Hexagonal CaCdGeSe3 from first principles

CaCdGeSe3 was modelled from CaHgGeSe3 (P-6; itself a randomly generated crystal) by replacing Hg by Cd.

PBE: plane-wave DFT (our DFT code), gave the structure
PET-OMat-S: machine-learned potential, relaxed for itself
r2SCAN: meta-GGA DFT (our DFT code), relaxed for itself

Computing times, on virtual CPUs of a shared Intel Xeon (Granite Rapids) server
Method | k-points | One run
PBE (our DFT code) | 6×6×8 | 28 s on 1 CPU
r2SCAN (our DFT code) | 6×6×8 | 44 s on 1 CPU
HSEsol (VASP) | 3×3×4 | not given
PET-OMat-S | n/a | under 1 s on 1 CPU
One run is the wall time to compute the 6-atom cell from scratch, at fixed geometry with those k-points, plus any analysis of its bands, orbitals and charges, which differs between methods.

A machine-learned potential finds that this structure, once disturbed, distorts and gains at least 161 meV per atom. The density of states is a broadened average over interpolated bands, and can be 20% or more from the value at the Fermi level itself. PBE: This metal's phonons change too much with the k-mesh or smearing to give.

Hexagonal, P-6 (No. 174), with a = 7.037 Å, c = 3.797 Å
Ca 1b (0, 0, 1/2)
Ge 1e (2/3, 1/3, 0)
Se 3j (0.3044, 0.3460, 0)
Cd 1d (1/3, 2/3, 1/2)

Method | Formation energy (eV/atom) | Volume per atom (Å³) | Density of states at E_F (states/eV per atom) | Highest phonon at Γ (cm⁻¹)
PBE | −0.654 | 27.14 | 0.45 | n/a
PET-OMat-S | −0.650 | 27.55 | n/a | 169
r2SCAN | n/a | 26.45 | 0.36 | n/a

It has no band gap in PBE, and the states at the Fermi level are mainly Se p.

At 0 K, PBE finds it unstable, with imaginary vibration at the zone centre (down to 167i cm⁻¹).